Relaxed structures from a DFT study of these cases:
- Al vacancy in RhAl (Pm-3m)
- Rh on Al's site in RhAl (Pm-3m)
- Al on Rh's site in RhAl (Pm-3m)
- Rh vacancy in RhAl (Pm-3m)
- interstitial Al in RhAl (Pm-3m)
- interstitial Rh in RhAl (Pm-3m)

They can include metastable forms and reference structures, such as a clean host or a free molecule. Learned potentials proposed many of the starting structures, and made any amorphous part.

A periodic cell (Al107Rh109), relaxed in r2SCAN:
216
Lattice="8.9369 8.9369 8.9369 -8.9369 8.9369 -8.9369 -8.9369 8.9369 8.9369" pbc="T T T"
Al -7.447 7.512 -7.447
Rh -5.916 8.895 -5.916
Al -4.47 4.469 -4.47
Al -4.462 7.441 -4.462
Al -7.447 10.426 -4.533
Al -4.464 10.426 -4.464
Rh -2.979 5.958 -2.979
Rh -8.935 8.938 -2.966
Rh -5.96 8.938 -2.966
Rh -2.976 8.938 -2.976
Rh -8.935 11.914 -2.966
Rh -5.96 11.914 -2.966
Rh -2.976 11.915 -2.976
Al -4.468 4.466 -1.488
Al -1.496 4.475 -1.496
Al -7.447 7.449 -1.488
Al -4.47 7.449 -1.49
Al -1.488 7.447 -1.488
Al -10.425 10.426 -1.488
Al -7.447 10.426 -1.492
Al -4.47 10.426 -1.488
Al -1.488 10.426 -1.488
Al -13.407 13.406 -1.488
Al -10.424 13.403 -1.49
Al -7.447 13.404 -1.488
Al -4.47 13.403 -1.49
Al -1.488 13.406 -1.488
Rh -0.042 3.021 -0.042
Rh -5.958 5.958 0.001
Rh -2.982 5.961 0.001
Rh 0.002 5.971 0.002
Rh -8.937 8.937 0.004
Rh -5.958 8.937 0.004
Rh -2.979 8.937 0.001
Rh 0 8.941 0
Rh -11.916 11.915 0.001
Rh -8.937 11.916 0.004
Rh -5.958 11.916 0.004
Rh -2.979 11.915 0.001
Rh 0 11.912 0
Rh -11.913 14.892 0.001
Rh -8.936 14.895 0.001
Rh -5.958 14.895 0.001
Rh -2.982 14.892 0.001
Rh 0.002 14.882 0.002
Al -1.425 1.489 1.489
Rh 1.489 1.489 1.489
Al 1.489 4.404 1.489
Al -1.494 4.473 1.489
Al -7.447 7.447 1.489
Al -4.47 7.449 1.489
Al -1.488 7.449 1.489
Al 1.489 7.445 1.489
Al -10.427 10.426 1.489
Al -7.447 10.426 1.489
Al -4.468 10.426 1.489
Al -1.49 10.426 1.489
Al 1.489 10.426 1.489
Al -10.425 13.404 1.489
Al -7.447 13.405 1.489
Al -4.47 13.404 1.489
Al -1.488 13.404 1.489
Al 1.489 13.408 1.489
Al -13.401 16.38 1.489
Al -10.425 16.386 1.489
Al -7.447 16.384 1.489
Al -4.47 16.386 1.489
Al -1.494 16.38 1.489
Rh -0.042 3.021 3.021
Rh 3.021 3.021 3.021
Rh -5.958 5.958 2.978
Rh -2.982 5.961 2.978
Rh 0.002 5.971 2.977
Rh 2.977 5.971 2.977
Rh -8.937 8.937 2.975
Rh -5.958 8.937 2.975
Rh -2.979 8.937 2.978
Rh 0 8.941 2.979
Rh 2.979 8.941 2.979
Rh -11.916 11.915 2.978
Rh -8.937 11.916 2.975
Rh -5.958 11.916 2.975
Rh -2.979 11.915 2.978
Rh 0 11.912 2.979
Rh 2.979 11.912 2.979
Rh -11.913 14.892 2.978
Rh -8.936 14.895 2.978
Rh -5.958 14.895 2.978
Rh -2.982 14.892 2.978
Rh 0.002 14.882 2.977
Rh 2.977 14.882 2.977
Rh -0.042 17.832 3.021
Rh -11.903 17.875 2.977
Rh -8.933 17.874 2.979
Rh -5.962 17.874 2.979
Rh -2.992 17.875 2.977
Al -4.468 4.466 4.466
Al -1.496 4.475 4.475
Al 1.489 4.473 4.473
Al 4.475 4.475 4.475
Al -7.447 7.449 4.467
Al -4.47 7.449 4.469
Al -1.488 7.447 4.466
Al 1.489 7.449 4.467
Al 4.466 7.447 4.466
Al -10.425 10.426 4.467
Al -7.447 10.426 4.471
Al -4.47 10.426 4.467
Al -1.488 10.426 4.467
Al 1.489 10.426 4.469
Al 4.467 10.426 4.467
Al -10.424 13.403 4.469
Al -7.447 13.404 4.467
Al -4.47 13.403 4.469
Al -1.488 13.406 4.466
Al 1.489 13.404 4.467
Al -10.427 16.386 4.466
Al -7.447 16.386 4.467
Al -4.468 16.386 4.466
Al -1.496 16.378 4.475
Al 1.489 16.38 4.473
Al -10.425 19.363 4.467
Al -7.447 19.363 4.469
Al -4.47 19.363 4.467
Al -1.494 19.363 4.473
Rh -8.935 8.938 5.945
Rh -5.96 8.938 5.945
Rh -8.935 11.914 5.945
Rh -5.96 11.914 5.945
Rh -2.979 5.958 5.958
Rh 0.001 5.961 5.961
Rh 2.978 5.961 5.961
Rh 5.958 5.958 5.958
Rh -2.976 8.938 5.955
Rh 0.001 8.937 5.958
Rh 2.978 8.937 5.958
Rh 5.955 8.938 5.955
Rh -2.976 11.915 5.955
Rh 0.001 11.915 5.958
Rh 2.978 11.915 5.958
Rh 5.955 11.915 5.955
Rh -8.936 14.898 5.955
Rh -5.959 14.898 5.955
Rh -2.979 14.895 5.958
Rh 0.001 14.892 5.961
Rh 2.978 14.892 5.961
Rh -8.936 17.874 5.958
Rh -5.958 17.874 5.958
Rh -2.982 17.874 5.961
Rh -8.936 20.852 5.958
Rh -5.958 20.852 5.958
Rh -2.982 20.852 5.961
Al -4.462 7.441 7.441
Al -1.49 7.449 7.449
Al 1.489 7.449 7.449
Al 4.469 7.449 7.449
Al 7.441 7.441 7.441
Al -4.464 10.426 7.443
Al -1.488 10.426 7.449
Al 1.489 10.426 7.447
Al 4.467 10.426 7.449
Al 7.443 10.426 7.443
Al -7.447 13.41 7.443
Al -4.462 13.411 7.441
Al -1.49 13.403 7.449
Al 1.489 13.404 7.449
Al -7.447 16.386 7.449
Al -4.47 16.384 7.449
Al -1.488 16.386 7.447
Al -7.447 19.363 7.447
Al -4.47 19.363 7.449
Al -7.447 22.341 7.449
Al -7.447 10.426 7.512
Rh -5.916 8.895 8.895
Rh -2.966 8.938 8.938
Rh 0.004 8.937 8.937
Rh 2.975 8.937 8.937
Rh 5.945 8.938 8.938
Rh 8.895 8.895 8.895
Rh -2.966 11.914 8.938
Rh 0.004 11.916 8.937
Rh 2.975 11.916 8.937
Rh 5.945 11.914 8.938
Rh -5.916 11.958 8.895
Rh -5.96 14.908 8.938
Rh -2.976 14.898 8.938
Rh 0.001 14.895 8.937
Rh -5.958 17.877 8.937
Rh -2.979 17.874 8.937
Rh -5.958 20.849 8.937
Rh -5.96 23.818 8.938
Al -4.533 10.426 10.426
Al -1.492 10.426 10.426
Al 1.489 10.426 10.426
Al 4.471 10.426 10.426
Al -4.464 13.41 10.426
Al -1.488 13.404 10.426
Al 1.489 13.405 10.426
Al 4.467 13.404 10.426
Al -4.47 16.386 10.426
Al -1.488 16.386 10.426
Al -4.468 19.363 10.426
Al -4.47 22.341 10.426
Rh -2.966 11.914 11.914
Rh 0.004 11.916 11.916
Rh 2.975 11.916 11.916
Rh 5.945 11.914 11.914
Rh -2.976 14.898 11.915
Rh 0.001 14.895 11.915
Rh -2.979 17.874 11.915
Al -1.49 13.403 13.403
Al 1.489 13.404 13.404
Al -1.488 16.386 13.406
Rh 0.001 14.892 14.892
Rh 2.978 14.892 14.892
Al 1.489 16.38 16.38

A periodic cell (Al109Rh107), relaxed in r2SCAN:
216
Lattice="8.9369 8.9369 8.9369 -8.9369 8.9369 -8.9369 -8.9369 8.9369 8.9369" pbc="T T T"
Al -7.407 7.407 -7.407
Rh -8.937 8.937 -6.007
Rh -5.951 8.937 -5.951
Rh -5.948 5.948 -5.948
Al -4.468 4.468 -4.468
Al -4.466 7.448 -4.466
Al -7.453 7.453 -4.468
Al -10.421 10.421 -4.468
Al -7.453 10.421 -4.468
Al -4.466 10.426 -4.466
Rh -2.989 2.989 -2.989
Rh -5.958 5.958 -2.978
Rh -2.979 5.959 -2.979
Rh -8.937 8.937 -2.976
Rh -5.959 8.937 -2.977
Rh -2.979 8.937 -2.979
Rh -11.915 11.915 -2.978
Rh -8.937 11.915 -2.977
Rh -5.958 11.915 -2.978
Rh -2.979 11.915 -2.979
Al -1.53 1.53 -1.53
Al -4.471 4.471 -1.489
Al -1.484 4.469 -1.484
Al -7.448 7.448 -1.488
Al -4.468 7.448 -1.489
Al -1.489 7.449 -1.489
Al -10.426 10.426 -1.488
Al -7.448 10.426 -1.488
Al -4.468 10.426 -1.489
Al -1.489 10.425 -1.489
Al -13.402 13.402 -1.489
Al -10.426 13.405 -1.489
Al -7.448 13.405 -1.489
Al -4.471 13.402 -1.489
Al -1.484 13.405 -1.484
Al 0 0 0
Rh 0 2.93 0
Rh -2.986 2.986 0
Rh -5.958 5.958 0
Rh -2.978 5.96 0
Rh 0 5.961 0
Rh -8.937 8.937 0
Rh -5.957 8.937 0
Rh -2.98 8.937 0
Rh 0 8.937 0
Rh -11.916 11.916 0
Rh -8.937 11.916 0
Rh -5.958 11.916 0
Rh -2.978 11.914 0
Rh 0 11.913 0
Rh -14.888 14.888 0
Rh -11.914 14.896 0
Rh -8.937 14.894 0
Rh -5.96 14.896 0
Rh -2.986 14.888 0
Rh 0 14.944 0
Al -1.53 1.53 1.53
Al 1.53 1.53 1.53
Al -4.471 4.471 1.489
Al -1.484 4.469 1.484
Al 1.484 4.469 1.484
Al -7.448 7.448 1.488
Al -4.468 7.448 1.489
Al -1.489 7.449 1.489
Al 1.489 7.449 1.489
Al -10.426 10.426 1.488
Al -7.448 10.426 1.488
Al -4.468 10.426 1.489
Al -1.489 10.425 1.489
Al 1.489 10.425 1.489
Al -13.402 13.402 1.489
Al -10.426 13.405 1.489
Al -7.448 13.405 1.489
Al -4.471 13.402 1.489
Al -1.484 13.405 1.484
Al 1.484 13.405 1.484
Al -1.53 16.344 1.53
Al -13.405 16.39 1.484
Al -10.425 16.385 1.489
Al -7.449 16.385 1.489
Al -4.469 16.39 1.484
Rh -2.989 2.989 2.989
Rh 0 2.986 2.986
Rh 2.989 2.989 2.989
Rh -5.958 5.958 2.978
Rh -2.979 5.959 2.979
Rh 0 5.96 2.978
Rh 2.979 5.959 2.979
Rh -8.937 8.937 2.976
Rh -5.959 8.937 2.977
Rh -2.979 8.937 2.979
Rh 0 8.937 2.98
Rh 2.979 8.937 2.979
Rh -11.915 11.915 2.978
Rh -8.937 11.915 2.977
Rh -5.958 11.915 2.978
Rh -2.979 11.915 2.979
Rh 0 11.914 2.978
Rh 2.979 11.915 2.979
Rh -11.915 14.895 2.979
Rh -8.937 14.895 2.979
Rh -5.959 14.895 2.979
Rh -2.989 14.885 2.989
Rh 0 14.888 2.986
Rh -11.914 17.874 2.978
Rh -8.937 17.874 2.98
Rh -5.96 17.874 2.978
Rh -2.986 17.874 2.986
Al -4.468 4.468 4.468
Al -1.489 4.471 4.471
Al 1.489 4.471 4.471
Al 4.468 4.468 4.468
Al -4.466 7.448 4.466
Al -1.489 7.448 4.468
Al 1.489 7.448 4.468
Al 4.466 7.448 4.466
Al -7.453 7.453 4.468
Al -10.421 10.421 4.468
Al -7.453 10.421 4.468
Al -4.466 10.426 4.466
Al -1.489 10.426 4.468
Al 1.489 10.426 4.468
Al 4.466 10.426 4.466
Al -10.426 13.408 4.466
Al -7.448 13.408 4.466
Al -4.468 13.405 4.468
Al -1.489 13.402 4.471
Al 1.489 13.402 4.471
Al -10.426 16.385 4.468
Al -7.448 16.385 4.468
Al -4.471 16.385 4.471
Al -1.484 16.39 4.469
Al -10.426 19.363 4.468
Al -7.448 19.363 4.468
Al -4.471 19.362 4.471
Rh -5.948 5.948 5.948
Rh 5.948 5.948 5.948
Rh -5.948 11.926 5.948
Rh -2.978 5.958 5.958
Rh 0 5.958 5.958
Rh 2.978 5.958 5.958
Rh -8.937 8.937 6.007
Rh -5.951 8.937 5.951
Rh -2.977 8.937 5.959
Rh 0 8.937 5.957
Rh 2.977 8.937 5.959
Rh 5.951 8.937 5.951
Rh -8.937 11.923 5.951
Rh -2.978 11.915 5.958
Rh 0 11.916 5.958
Rh 2.978 11.915 5.958
Rh -8.937 14.897 5.959
Rh -5.958 14.896 5.958
Rh -2.979 14.895 5.959
Rh 0 14.896 5.96
Rh -8.937 17.874 5.957
Rh -5.958 17.874 5.958
Rh -2.978 17.874 5.96
Rh -8.937 20.85 5.959
Rh -5.958 20.851 5.958
Al -7.407 7.407 7.407
Al -1.488 7.448 7.448
Al 1.488 7.448 7.448
Al 7.407 7.407 7.407
Al -1.488 10.426 7.448
Al 1.488 10.426 7.448
Al -7.407 10.466 7.407
Al -4.466 13.408 7.448
Al -1.489 13.405 7.448
Al 1.489 13.405 7.448
Al -7.448 16.386 7.448
Al -4.468 16.385 7.448
Al -1.489 16.385 7.449
Al -7.448 19.362 7.448
Al -4.468 19.363 7.448
Al -4.468 7.453 7.453
Al 4.468 7.453 7.453
Al -4.468 10.421 7.453
Al 4.468 10.421 7.453
Al -7.453 13.406 7.453
Al -7.453 22.342 7.453
Rh -6.007 8.937 8.937
Rh -2.976 8.937 8.937
Rh 0 8.937 8.937
Rh 2.976 8.937 8.937
Rh 6.007 8.937 8.937
Rh -5.951 11.923 8.937
Rh -2.977 11.915 8.937
Rh 0 11.916 8.937
Rh 2.977 11.915 8.937
Rh -5.959 14.897 8.937
Rh -2.979 14.895 8.937
Rh 0 14.894 8.937
Rh -5.957 17.874 8.937
Rh -2.98 17.874 8.937
Rh -5.959 20.85 8.937
Al -4.468 10.421 10.421
Al -1.488 10.426 10.426
Al 1.488 10.426 10.426
Al 4.468 10.421 10.421
Al -4.466 13.408 10.426
Al -1.489 13.405 10.426
Al 1.489 13.405 10.426
Al -4.468 16.385 10.426
Al -1.489 16.385 10.425
Al -4.468 19.363 10.426
Rh -2.978 11.915 11.915
Rh 0 11.916 11.916
Rh 2.978 11.915 11.915
Rh -2.979 14.895 11.915
Rh 0 14.896 11.914
Rh -2.978 17.874 11.914
Al -1.489 13.402 13.402
Al 1.489 13.402 13.402
Al -1.484 16.39 13.405
Rh 0 14.888 14.888
